Relaxed crystal structures

Mn7Co (Im-3m), relaxed in r2SCAN:
{"group": "Im-3m", "cell": {"a": 6.071}, "sites": [["Mn", "6b", 0, 0.5, 0.5], ["Mn", "8c", 0.25, 0.25, 0.25], ["Co", "2a", 0, 0, 0]]}

SrCoO3 (Pm-3m), relaxed in r2SCAN:
{"group": "Pm-3m", "cell": {"a": 3.799}, "sites": [["Sr", "1a", 0, 0, 0], ["Co", "1b", 0.5, 0.5, 0.5], ["O", "3c", 0, 0.5, 0.5]]}

Mg2CoH6 (Fm-3m), relaxed in r2SCAN:
{"group": "Fm-3m", "cell": {"a": 6.338}, "sites": [["Mg", "8c", 0.25, 0.25, 0.25], ["Co", "4a", 0, 0, 0], ["H", "24e", 0.2467, 0, 0]]}

Ca2CoH6 (Fm-3m), relaxed in r2SCAN:
{"group": "Fm-3m", "cell": {"a": 6.973}, "sites": [["Ca", "8c", 0.25, 0.25, 0.25], ["Co", "4a", 0, 0, 0], ["H", "24e", 0.2282, 0, 0]]}

CaMgCoH6 (F-43m), relaxed in r2SCAN:
{"group": "F-43m", "cell": {"a": 6.671}, "sites": [["Ca", "4c", 0.25, 0.25, 0.25], ["Mg", "4d", 0.75, 0.75, 0.75], ["Co", "4a", 0, 0, 0], ["H", "24f", 0.2367, 0, 0]]}

Sr3LaCo2H12 (Pn-3m), relaxed in r2SCAN:
{"group": "Pn-3m", "origin": 2, "cell": {"a": 7.385}, "sites": [["La", "2a", 0.25, 0.25, 0.25], ["Sr", "6d", 0.25, 0.75, 0.75], ["Co", "4b", 0, 0, 0], ["H", "24k", 0.0045, 0.0045, 0.2234]]}

CaMgCoH6 (P4/nmm), relaxed in r2SCAN:
{"group": "P4/nmm", "origin": 2, "cell": {"a": 4.706, "c": 6.68}, "sites": [["Mg", "2a", 0.75, 0.25, 0], ["Ca", "2b", 0.75, 0.25, 0.5], ["Co", "2c", 0.25, 0.25, 0.2251], ["H", "8j", 0.4858, 0.4858, 0.2314], ["H", "2c", 0.25, 0.25, 0.4662], ["H", "2c", 0.25, 0.25, 0.9946]]}

SrMgCoH6 (P4/nmm), relaxed in r2SCAN:
{"group": "P4/nmm", "origin": 2, "cell": {"a": 4.859, "c": 6.92}, "sites": [["Mg", "2a", 0.75, 0.25, 0], ["Sr", "2b", 0.75, 0.25, 0.5], ["Co", "2c", 0.25, 0.25, 0.2112], ["H", "8j", 0.4794, 0.4794, 0.2161], ["H", "2c", 0.25, 0.25, 0.4468], ["H", "2c", 0.25, 0.25, 0.9898]]}

CaMg3Co2H12 (P-4m2), relaxed in r2SCAN:
{"group": "P-4m2", "cell": {"a": 4.592, "c": 6.516}, "sites": [["Ca", "1a", 0, 0, 0], ["Mg", "1b", 0.5, 0.5, 0], ["Mg", "1c", 0.5, 0.5, 0.5], ["Mg", "1d", 0, 0, 0.5], ["Co", "2g", 0, 0.5, 0.2635], ["H", "2g", 0, 0.5, 0.5008], ["H", "2g", 0, 0.5, 0.0198], ["H", "8l", 0.2425, 0.2597, 0.2612]]}

Mg7Co4CuH24 (R3m), relaxed in r2SCAN:
{"group": "R3m", "cell": {"a": 8.965, "c": 11.15}, "sites": [["Mg", "3a", 0, 0, 0], ["Mg", "9b", 0.1557, 0.8443, 0.3394], ["Mg", "9b", 0.1694, 0.8306, 0.8343], ["Co", "3a", 0, 0, 0.2384], ["Co", "9b", 0.1691, 0.8309, 0.5828], ["Cu", "3a", 0, 0, 0.5854], ["H", "9b", 0.0847, 0.9153, 0.1582], ["H", "9b", 0.0892, 0.9108, 0.6701], ["H", "9b", 0.2495, 0.7505, 0.5027], ["H", "9b", 0.2494, 0.7506, 0.9893], ["H", "18c", 0.007, 0.2546, 0.5043], ["H", "18c", 0.0858, 0.4151, 0.6628]]}

Mg2CoH6 (P63mc), relaxed in r2SCAN:
{"group": "P6_3mc", "cell": {"a": 4.424, "c": 7.788}, "sites": [["Mg", "2b", "1/3", "2/3", 0.88], ["Mg", "2a", 0, 0, 0.643], ["Co", "2b", "1/3", "2/3", 0.2288], ["H", "6c", 0.172, 0.828, 0.3553], ["H", "6c", 0.499, 0.501, 0.1187]]}

Mg2CoH6 (P42/mnm), relaxed in r2SCAN:
{"group": "P4_2/mnm", "cell": {"a": 4.262, "c": 8.329}, "sites": [["Co", "2a", 0, 0, 0], ["Mg", "4e", 0, 0, 0.328], ["H", "4f", 0.2672, 0.2672, 0], ["H", "8j", 0.3125, 0.3125, 0.3594]]}

Mg2CoH6 (Cm), relaxed in r2SCAN:
{"group": "Cm", "cell": {"a": 7.731, "b": 4.373, "c": 9.324, "beta": 91.56}, "sites": [["Mg", "2a", 0, 0, 0], ["Mg", "2a", 0.0002, 0, 0.382], ["Mg", "2a", 0.3257, 0, 0.7719], ["Mg", "2a", 0.6627, 0, 0.5654], ["Co", "2a", 0.3371, 0, 0.4916], ["Co", "2a", 0.6647, 0, 0.8856], ["H", "2a", 0.4884, 0, 0.3869], ["H", "2a", 0.5001, 0, 0.9697], ["H", "2a", 0.8338, 0, 0.8089], ["H", "2a", 0.9965, 0, 0.1882], ["H", "4b", 0.0929, 0.2591, 0.7844], ["H", "4b", 0.2353, 0.264, 0.9898], ["H", "4b", 0.2478, 0.2337, 0.396], ["H", "4b", 0.4072, 0.2483, 0.5901]]}
